Relaxed point defects in InGaO3 (Pna21)

Each is one defect in a periodic cell, named by the atoms that it adds and removes. Nearby atoms may have rearranged, and its site needn't be the most stable one. Unless it was free, the lattice is the bulk crystal's, which may come from another functional.

O in place of one In atom (Ga16In15O49, charge -5), loosely relaxed in r2SCAN:
80
Lattice="5.3682 9.038 0 5.3682 -9.038 0 5.3682 0 -9.831" pbc="T T T"
In 11.536 0.334 -9.813
Ga 11.639 5.918 -9.807
In 8.873 3.958 -9.715
O 12.334 -1.499 -8.967
O 7.799 2.244 -9.037
O 9.873 -3.052 -8.897
O 7.227 -1.729 -8.865
O 12.562 4.552 -8.925
O 12.446 -4.284 -8.846
O 9.765 -0.233 -8.842
O 10.32 2.656 -8.79
O 9.951 5.662 -8.842
O 9.774 -6.102 -8.519
O 12.782 1.352 -8.522
O 9.254 7.998 -8.19
O 6.092 0.66 -7.896
In 9.389 -8.027 -7.817
In 6.338 3 -7.81
In 9.06 1.372 -7.709
In 11.931 3.06 -7.635
Ga 6.869 -0.911 -7.245
Ga 12.745 -1.329 -7.132
Ga 9.883 -3.024 -7.008
Ga 9.891 6.046 -7.017
O 8.182 -2.724 -6.412
O 10.956 -1.58 -6.435
O 8.148 6.146 -6.415
O 10.747 -4.557 -6.264
O 10.732 4.459 -6.27
O 5.538 -1.68 -6.173
O 8.117 0.147 -6.212
O 13.42 0.155 -6.114
O 10.624 1.655 -6.064
O 7.905 2.908 -6.091
O 7.904 -6.061 -5.965
O 5.186 1.716 -5.847
In 7.184 -4.051 -5.124
In 9.882 -0.329 -5.043
Ga 9.807 3.063 -4.96
In 7.148 4.877 -5.029
Ga 9.739 -5.914 -4.939
In 4.473 -0.227 -4.881
Ga 12.486 1.515 -4.895
Ga 7.08 1.553 -4.939
O 8.932 -4.548 -4.026
O 8.933 4.41 -4.006
O 6.117 -5.989 -3.937
O 6.311 0.167 -3.932
O 11.581 0.184 -3.92
O 8.814 1.523 -3.939
O 6.159 3.106 -3.895
O 3.418 1.51 -3.842
O 3.453 -1.561 -3.723
O 6.235 6.114 -3.654
O 6.267 -2.987 -3.649
O 8.983 -1.498 -3.619
In 4.38 -3.129 -2.777
In 9.761 -3.208 -2.69
In 7.109 -1.341 -2.725
In 6.992 7.761 -2.637
Ga 6.202 -5.977 -2.057
Ga 8.946 1.402 -2.063
Ga 3.459 1.404 -1.956
Ga 6.193 3.056 -2.034
O 8.007 -5.989 -1.688
O 5.273 1.509 -1.534
O 7.924 2.861 -1.465
O 5.224 -7.363 -1.426
O 5.334 -4.466 -1.318
O 5.43 -1.679 -1.274
O 2.776 -0.15 -1.304
O 5.278 4.458 -1.281
O 2.761 -2.929 -1.214
O 8.08 -2.872 -1.201
O 8.096 -0.059 -1.22
O 5.319 7.189 -1.124
In 3.584 -4.847 -0.086
Ga 6.234 -3.021 -0.063
Ga 8.971 -1.617 -0.084
Ga 3.468 -1.488 -0.032

O in place of one In atom (Ga16In15O49, charge -4, atomic moments summing to 0.9 μB), loosely relaxed in r2SCAN:
80
Lattice="5.3682 9.038 0 5.3682 -9.038 0 5.3682 0 -9.831" pbc="T T T"
In 8.839 3.987 -9.754
Ga 11.637 5.932 -9.811
O 12.368 -1.532 -8.954
O 7.601 2.084 -9.007
O 12.467 -4.315 -8.851
O 9.894 -3.06 -8.89
O 7.253 -1.721 -8.877
O 12.534 4.552 -8.923
O 9.934 5.722 -8.85
O 9.77 -0.227 -8.836
O 10.142 2.751 -8.721
O 9.781 -6.095 -8.533
O 12.699 1.395 -8.547
O 14.655 -0.933 -8.229
In 9.325 -7.967 -7.839
O 6.194 0.646 -7.832
In 8.999 1.351 -7.699
In 6.313 3.082 -7.737
In 11.846 3.075 -7.644
Ga 12.739 -1.321 -7.124
Ga 7.046 -1.114 -7.149
Ga 9.888 -3.001 -7.01
Ga 9.899 6.039 -7.015
O 8.162 -2.714 -6.42
O 10.953 -1.571 -6.426
O 8.157 6.16 -6.422
O 10.744 -4.535 -6.258
O 10.738 4.473 -6.26
O 5.536 -1.657 -6.206
O 8.145 0.113 -6.171
O 13.415 0.17 -6.134
O 10.626 1.673 -6.066
O 7.897 2.896 -6.092
O 7.903 -6.06 -5.993
O 5.185 1.702 -5.925
In 7.186 -4.092 -5.095
In 9.918 -0.311 -5.011
In 7.161 4.893 -5.017
Ga 9.741 -5.942 -4.942
In 4.469 -0.242 -4.906
Ga 7.101 1.543 -4.926
Ga 12.491 1.527 -4.91
Ga 9.814 3.062 -4.947
O 8.944 -4.561 -4.031
O 8.937 4.408 -4.007
O 6.133 -5.981 -3.924
O 6.294 0.173 -3.942
O 11.614 0.202 -3.911
O 3.447 1.525 -3.868
O 8.825 1.524 -3.934
O 6.148 3.087 -3.917
O 6.264 -2.968 -3.67
O 3.46 -1.569 -3.737
O 6.237 6.12 -3.657
O 8.986 -1.508 -3.631
In 4.39 -3.131 -2.778
In 9.766 -3.208 -2.696
In 7.115 -1.337 -2.743
In 7.004 7.76 -2.639
Ga 8.937 1.408 -2.054
Ga 6.194 -6 -2.036
Ga 3.488 1.391 -1.985
Ga 6.192 3.06 -2.047
O 8 -6.032 -1.647
O 5.281 1.525 -1.506
O 7.924 2.877 -1.477
O 5.215 -7.381 -1.416
O 5.347 -4.464 -1.311
O 5.446 -1.669 -1.264
O 2.806 -0.157 -1.325
O 5.273 4.458 -1.285
O 2.778 -2.933 -1.215
O 8.087 -2.886 -1.191
O 8.089 -0.066 -1.231
O 5.332 7.193 -1.139
In 3.566 -4.835 -0.09
Ga 6.251 -3.036 -0.072
Ga 8.997 -1.606 -0.088
Ga 3.489 -1.48 -0.056
In 6.174 0.275 -0.009

Ga in place of one O atom (Ga17In16O47, charge +1), loosely relaxed in r2SCAN:
80
Lattice="5.3682 9.038 0 5.3682 -9.038 0 5.3682 0 -9.831" pbc="T T T"
In 8.881 4.241 -9.813
O 9.852 -2.926 -8.996
O 9.75 -0.098 -8.985
O 12.625 -1.478 -8.855
O 7.202 -1.429 -8.893
O 15.197 -0.111 -8.902
O 12.516 4.661 -8.906
O 9.956 6.019 -8.863
O 12.476 -4.312 -8.827
O 12.572 1.557 -8.597
O 9.85 2.953 -8.585
O 7.104 1.676 -8.531
O 9.835 -5.911 -8.36
In 8.979 1.331 -7.672
In 11.697 3.171 -7.686
In 9.04 -7.674 -7.643
In 6.341 3.318 -7.474
Ga 9.618 -2.799 -7.179
Ga 12.549 -1.382 -6.97
Ga 7.034 -1.291 -7.013
Ga 9.898 5.936 -6.99
O 10.749 -1.297 -6.62
O 7.851 -2.853 -6.547
O 5.324 -1.524 -6.449
O 8.17 6.175 -6.416
O 8.03 0.051 -6.199
O 13.435 0.074 -6.179
O 10.728 4.445 -6.205
O 10.701 1.609 -6.05
O 7.957 -6.206 -6.002
O 5.261 1.614 -6.009
O 8.126 2.715 -5.993
Ga 10.513 -3.838 -5.41
In 7.232 -4.269 -5.057
In 9.869 -0.305 -4.959
Ga 12.439 1.422 -4.966
In 7.545 4.663 -5.007
In 4.451 -0.381 -4.926
Ga 7.149 1.407 -4.893
Ga 9.894 2.913 -4.897
Ga 4.419 2.676 -4.69
O 9.221 -4.645 -4.173
O 6.25 0.057 -3.976
O 6.247 -6.05 -3.906
O 11.643 0.082 -3.938
O 8.881 1.375 -3.865
O 6.128 5.997 -3.918
O 3.501 -1.758 -3.764
O 8.94 -1.719 -3.792
O 3.435 1.353 -3.81
O 6.192 2.869 -3.832
O 9.11 4.23 -3.821
O 6.372 -3.094 -3.635
In 7.145 -1.372 -2.789
In 7.078 7.608 -2.791
In 4.509 -3.198 -2.719
In 9.777 -3.16 -2.601
Ga 6.253 -5.925 -2.04
Ga 8.938 1.39 -1.999
Ga 6.254 3.048 -1.973
Ga 3.546 1.4 -1.923
O 2.649 2.973 -1.505
O 5.299 -7.396 -1.424
O 5.295 1.557 -1.423
O 7.996 2.881 -1.415
O 2.619 -0.075 -1.315
O 8.072 -0.108 -1.293
O 5.361 4.534 -1.279
O 5.379 -4.478 -1.229
O 2.735 -2.849 -1.239
O 5.514 -1.661 -1.231
O 5.474 7.332 -1.221
O 8.176 -2.888 -1.126
Ga 3.564 -1.447 -0.128
In 3.569 -4.832 -0.023
Ga 6.299 -3.005 -0.034
Ga 8.988 -1.478 -0.001
In 6.243 0.254 -0.02
In 0.88 0.355 -0.019
Ga 6.326 6.019 -0.021

Ga in place of one O atom (Ga17In16O47, charge -3), loosely relaxed in r2SCAN:
80
Lattice="5.3682 9.038 0 5.3682 -9.038 0 5.3682 0 -9.831" pbc="T T T"
In 8.973 -4.775 -9.798
O 9.932 -6.431 -9.076
O 12.555 -4.307 -9.042
O 9.905 -2.884 -8.964
O 9.818 -0.103 -8.917
O 12.633 -1.477 -8.84
O 7.226 -1.45 -8.835
O 15.183 -0.199 -8.771
O 12.545 4.69 -8.844
O 9.972 5.992 -8.848
O 7.247 1.504 -8.66
O 12.572 1.551 -8.565
O 9.824 2.985 -8.596
In 6.343 3.167 -7.938
In 11.66 3.184 -7.689
In 9.093 -7.609 -7.574
In 9.022 1.339 -7.619
Ga 9.784 -2.818 -7.033
Ga 7.069 -1.327 -6.959
Ga 12.556 -1.333 -6.957
Ga 9.864 5.917 -6.973
O 10.764 -1.286 -6.531
O 8.005 -2.783 -6.386
O 5.38 -1.624 -6.385
O 8.176 6.263 -6.373
Ga 10.417 -4.764 -6.241
O 8.042 0.042 -6.184
O 13.414 0.125 -6.165
O 10.703 4.454 -6.201
O 7.733 -6.161 -6.099
O 5.333 1.268 -6.022
O 10.626 1.606 -6.039
O 8.119 2.702 -6.019
In 7.274 -4.266 -5
Ga 7.061 1.429 -4.961
Ga 12.415 1.485 -4.977
In 7.171 4.809 -5.048
In 4.523 -0.332 -4.929
In 9.858 -0.221 -4.925
Ga 9.736 3.007 -4.948
Ga 4.436 2.955 -4.526
O 11.671 0.129 -3.955
O 8.911 4.367 -3.965
O 6.115 -6.008 -3.927
O 6.314 0.079 -3.875
O 8.843 1.442 -3.856
O 3.432 1.462 -3.825
O 6.268 -3.001 -3.717
O 8.998 -1.596 -3.707
O 6.2 2.813 -3.725
O 3.603 -1.534 -3.601
O 8.748 -4.772 -3.54
O 6.366 6.034 -3.535
In 4.42 -3.22 -2.799
In 9.85 -3.202 -2.779
In 7.168 -1.401 -2.757
In 7.111 7.724 -2.728
Ga 6.237 -5.933 -2.072
Ga 8.939 1.435 -2.002
Ga 3.532 1.411 -1.947
Ga 6.291 3.07 -1.924
O 5.367 -7.524 -1.616
O 8.032 2.943 -1.41
O 5.356 -4.454 -1.314
O 2.664 -0.071 -1.251
O 8.092 -0.049 -1.251
O 5.257 1.625 -1.348
O 2.541 2.846 -1.348
O 8.237 -2.806 -1.188
O 5.565 -1.607 -1.211
O 5.424 4.578 -1.238
O 2.773 -2.842 -1.146
O 5.482 7.419 -1.118
Ga 6.306 -2.948 -0.056
In 3.592 4.265 -0.111
Ga 9.026 -1.486 -0.007
Ga 3.576 -1.427 -0.049
In 0.772 0.318 -0.035
In 6.273 0.269 -0.02
Ga 6.359 6.04 -0.016

In in place of one O atom (Ga16In17O47, charge +1), loosely relaxed in r2SCAN:
80
Lattice="5.3682 9.038 0 5.3682 -9.038 0 5.3682 0 -9.831" pbc="T T T"
Ga 11.6 -2.997 -9.795
Ga 14.372 -1.497 -9.799
In 6.251 0.31 -9.808
In 8.883 4.263 -9.825
Ga 11.736 6.01 -9.82
O 9.803 -3.033 -8.994
O 9.791 -0.116 -8.878
O 15.185 -0.105 -8.862
O 12.485 -4.302 -8.848
O 7.242 -1.481 -8.813
O 12.629 -1.476 -8.821
O 12.694 4.66 -8.751
O 10.024 5.999 -8.82
O 12.594 1.589 -8.635
O 9.825 2.954 -8.593
O 7.009 1.704 -8.498
O 9.711 -5.738 -8.402
In 9.055 -7.621 -7.663
In 8.906 1.351 -7.693
Ga 8.911 -4.039 -7.614
In 11.634 3.103 -7.64
In 6.329 3.403 -7.448
Ga 12.607 -1.361 -6.939
Ga 7.156 -1.346 -6.923
Ga 9.948 5.976 -6.942
O 7.915 -2.917 -6.357
O 5.408 -1.494 -6.409
O 10.894 -1.403 -6.33
O 8.247 6.246 -6.34
O 8.063 0.079 -6.167
O 13.465 0.139 -6.175
O 10.725 4.444 -6.183
O 7.955 -6.151 -6.006
O 10.737 1.657 -6.031
O 5.25 1.758 -6.045
O 8.151 2.727 -5.988
In 10.239 -3.263 -5.644
In 7.401 4.705 -5.029
In 7.161 -4.304 -4.913
In 4.494 -0.303 -4.942
In 9.91 -0.173 -4.939
Ga 12.469 1.448 -4.949
Ga 7.156 1.464 -4.899
Ga 9.847 3 -4.903
Ga 4.392 2.841 -4.723
O 9.118 -4.58 -4.037
O 6.283 0.134 -3.952
O 6.207 -6.013 -3.877
O 8.891 1.435 -3.852
O 6.167 2.959 -3.877
O 9.032 -1.704 -3.83
O 11.649 0.21 -3.824
O 3.469 1.435 -3.83
O 9.037 4.33 -3.839
O 6.185 6.037 -3.813
O 6.325 -2.954 -3.665
O 3.548 -1.552 -3.647
In 4.497 -3.114 -2.762
In 7.203 -1.34 -2.805
In 7.07 7.659 -2.76
In 9.833 -3.169 -2.563
Ga 6.274 -5.955 -2.019
Ga 8.964 1.333 -2.003
Ga 6.198 3.026 -2.013
Ga 3.535 1.359 -1.946
O 7.93 2.779 -1.475
O 2.65 2.921 -1.461
O 5.279 1.541 -1.427
O 5.269 -7.363 -1.333
O 5.423 -4.452 -1.315
O 8.09 -0.139 -1.278
O 2.701 -2.901 -1.19
O 5.511 -1.651 -1.168
O 2.646 -0.101 -1.228
O 5.458 4.538 -1.187
O 5.49 7.369 -1.155
O 8.236 -2.893 -1.116
In 3.563 -4.864 -0.368
Ga 3.602 -1.485 -0.012
In 6.24 0.246 -0.011

In in place of one O atom (Ga16In17O47, charge +2, atomic moments summing to 0.8 μB), loosely relaxed in r2SCAN:
80
Lattice="5.3682 9.038 0 5.3682 -9.038 0 5.3682 0 -9.831" pbc="T T T"
Ga 11.63 -2.989 -9.788
Ga 14.365 -1.491 -9.781
In 6.245 0.297 -9.823
In 8.877 4.259 -9.806
Ga 11.721 6.017 -9.795
O 9.825 -3.032 -8.976
O 9.792 -0.126 -8.901
O 15.188 -0.101 -8.856
O 12.473 -4.321 -8.826
O 7.252 -1.495 -8.803
O 12.629 -1.481 -8.811
O 12.686 4.672 -8.761
O 9.996 6.002 -8.809
O 12.571 1.564 -8.603
O 9.827 2.939 -8.596
O 7.029 1.684 -8.525
O 9.66 -5.707 -8.389
In 9.036 -7.636 -7.653
Ga 8.895 -4.049 -7.688
In 8.918 1.332 -7.709
In 11.626 3.099 -7.637
In 6.305 3.35 -7.494
Ga 7.197 -1.385 -6.913
Ga 12.595 -1.383 -6.921
Ga 9.92 5.959 -6.927
O 8.045 -2.976 -6.371
O 5.446 -1.541 -6.4
O 8.185 6.151 -6.361
O 10.881 -1.408 -6.322
O 8.053 0.093 -6.177
O 13.477 0.11 -6.161
O 10.733 4.442 -6.174
O 5.254 1.799 -6.07
O 7.953 -6.155 -6.011
O 10.671 1.671 -6.039
O 8.004 2.87 -5.989
In 10.25 -3.25 -5.59
In 7.15 -4.313 -4.896
In 4.514 -0.337 -4.929
In 9.906 -0.156 -4.945
Ga 12.494 1.443 -4.928
Ga 7.127 1.501 -4.915
Ga 9.861 3.001 -4.883
In 7.466 4.756 -4.871
Ga 4.386 2.847 -4.726
O 9.111 -4.571 -4.047
O 6.286 0.16 -3.957
O 6.233 -6.031 -3.877
O 9.05 -1.734 -3.868
O 8.871 1.461 -3.883
O 6.165 3.019 -3.883
O 6.311 -2.876 -3.75
O 11.642 0.209 -3.828
O 3.483 1.429 -3.837
O 9.108 4.298 -3.756
O 6.179 6.035 -3.794
O 3.493 -1.648 -3.749
In 7.232 -1.323 -2.817
In 7.077 7.67 -2.753
In 4.544 -3.068 -2.734
In 9.819 -3.169 -2.534
Ga 6.283 -5.96 -2.01
Ga 8.959 1.347 -2.024
Ga 6.179 3.034 -2.012
Ga 3.537 1.373 -1.939
O 7.908 2.772 -1.471
O 2.666 2.944 -1.471
O 5.285 1.531 -1.445
O 5.255 -7.345 -1.329
O 5.457 -4.437 -1.313
O 8.108 -0.134 -1.292
O 2.736 -2.888 -1.201
O 5.519 -1.652 -1.176
O 2.64 -0.092 -1.246
O 5.445 4.539 -1.172
O 8.211 -2.88 -1.112
O 5.497 7.361 -1.147
In 3.572 -4.86 -0.423
Ga 3.606 -1.498 -0.01
In 6.244 0.249 -0.022
